Relaxed surfaces of OSiBa3 (Pnma)

Miller indices refer to the conventional cell with roughly a = 7.6 Å, b = 10.7 Å, c = 7.5 Å. A slab's termination, or an adsorbate's site, needn't be the most stable one. Unless it was free, the lattice is the bulk crystal's, which may come from another functional.

A (100) slab (24 Ba, 8 O and 8 Si atoms), relaxed in r2SCAN+rVV10:
40
Lattice="7.5053 0 0 0 10.6879 0 0 0 30.4332" pbc="T T F"
Ba 6.094 5.431 8.172
Ba 6.094 10.6 8.172
Ba 3.295 8.016 9.383
O 4.005 5.45 9.578
O 4.005 10.582 9.578
Ba 3.862 2.672 9.669
Si 7.178 2.672 9.748
Si 7.343 8.016 9.877
Ba 1.59 0.253 11.053
Ba 1.59 5.091 11.053
Ba 5.334 5.682 11.813
Ba 5.334 10.35 11.813
Si 3.598 2.672 13.03
Ba 7.035 2.672 13.326
O 0.081 5.346 13.305
Ba 0.496 8.016 13.272
O 0.081 10.685 13.305
Si 3.761 8.016 13.585
Ba 2.149 0.384 14.907
Ba 2.149 4.96 14.907
Ba 5.901 5.728 15.527
Ba 5.901 10.304 15.527
Si 0.008 2.672 16.848
O 3.833 0.002 17.128
O 3.833 5.342 17.128
Ba 3.282 8.016 17.108
Ba 4.248 2.672 17.161
Si 7.351 8.016 17.403
Ba 1.582 0.338 18.62
Ba 1.582 5.006 18.62
Ba 5.343 5.597 19.38
Ba 5.343 10.435 19.38
Si 3.59 2.672 20.557
Si 3.425 8.016 20.685
Ba 0.11 8.016 20.764
O 0.252 0.106 20.855
O 0.252 5.238 20.855
Ba 7.048 2.672 21.05
Ba 2.342 0.087 22.261
Ba 2.342 5.257 22.261

A (001) slab (24 Ba, 8 O and 8 Si atoms), relaxed in r2SCAN+rVV10 with the first 16 atoms held:
40
Lattice="7.5727 0 0 0 10.6879 0 0 0 30.2927" pbc="T T F"
Ba 3.898 8.016 12.726
Si 0.228 2.672 13.198
O 3.786 0 13.27
O 3.786 5.344 13.27
Si 7.345 8.016 13.342
Ba 3.674 2.672 13.814
Ba 1.637 5.748 14.887
Ba 1.637 10.284 14.887
Ba 5.423 5.748 15.405
Ba 5.423 10.284 15.405
Ba 7.461 2.672 16.479
O 0 0 17.023
O 0 5.344 17.023
Si 3.559 8.016 16.95
Si 4.014 2.672 17.095
Ba 0.112 8.016 17.567
Ba 5.211 5.405 8.116
Ba 5.211 10.627 8.116
Ba 0.165 2.672 9.211
O 7.309 0.056 9.552
O 7.309 5.288 9.552
Si 3.946 8.016 9.587
Si 4.089 2.672 9.734
Ba 0.092 8.016 9.81
Ba 2.182 0.248 11.049
Ba 2.182 5.096 11.049
Ba 5.976 0.335 11.775
Ba 5.976 5.009 11.775
Ba 2.189 0.335 18.518
Ba 2.189 5.009 18.518
Ba 5.968 0.248 19.244
Ba 5.968 5.096 19.244
Ba 3.879 8.016 20.483
Si 0.303 2.672 20.558
O 3.523 0.056 20.74
O 3.523 5.288 20.74
Si 0.159 8.016 20.706
Ba 3.952 2.672 21.081
Ba 1.424 5.405 22.177
Ba 1.424 10.627 22.177

A (100) slab (36 Ba, 12 O and 12 Si atoms), relaxed in r2SCAN+rVV10 with the first 24 atoms held:
60
Lattice="7.5053 0 0 0 10.6879 0 0 0 38.0059" pbc="T T F"
Ba 2.135 0.404 14.961
Ba 2.135 4.94 14.961
Ba 5.888 5.748 15.473
Ba 5.888 10.284 15.473
Si 0.072 2.672 16.882
Ba 3.209 8.016 16.998
O 3.753 0 17.11
O 3.753 5.344 17.11
Ba 4.297 2.672 17.222
Si 7.433 8.016 17.337
Ba 1.617 0.404 18.747
Ba 1.617 4.94 18.747
Ba 5.37 5.748 19.259
Ba 5.37 10.284 19.259
Si 3.68 2.672 20.668
Ba 0.544 8.016 20.784
O 0 0 20.896
O 0 5.344 20.896
Ba 6.961 2.672 21.008
Si 3.825 8.016 21.124
Ba 2.135 0.404 22.533
Ba 2.135 4.94 22.533
Ba 5.888 5.748 23.045
Ba 5.888 10.284 23.045
Ba 6.124 5.429 8.168
Ba 6.124 10.603 8.168
Ba 3.292 8.016 9.342
O 4.021 5.451 9.557
O 4.021 10.581 9.557
Ba 3.87 2.672 9.651
Si 7.195 2.672 9.753
Si 7.371 8.016 9.866
Ba 1.605 0.263 11.083
Ba 1.605 5.081 11.083
Ba 5.335 5.692 11.792
Ba 5.335 10.339 11.792
Si 3.603 2.672 13.022
Ba 7.022 2.672 13.314
O 0.056 5.353 13.317
Ba 0.525 8.016 13.254
O 0.056 10.679 13.317
Si 3.778 8.016 13.584
Si 0.025 2.672 24.422
O 3.808 0.009 24.689
O 3.808 5.335 24.689
Ba 3.269 8.016 24.692
Ba 4.277 2.672 24.752
Si 7.356 8.016 24.984
Ba 1.583 0.348 26.214
Ba 1.583 4.996 26.214
Ba 5.358 5.607 26.923
Ba 5.358 10.425 26.923
Si 3.618 2.672 28.14
Si 3.443 8.016 28.253
O 0.269 0.107 28.449
O 0.269 5.237 28.449
Ba 0.118 8.016 28.355
Ba 7.044 2.672 28.664
Ba 2.371 0.085 29.838
Ba 2.371 5.259 29.838
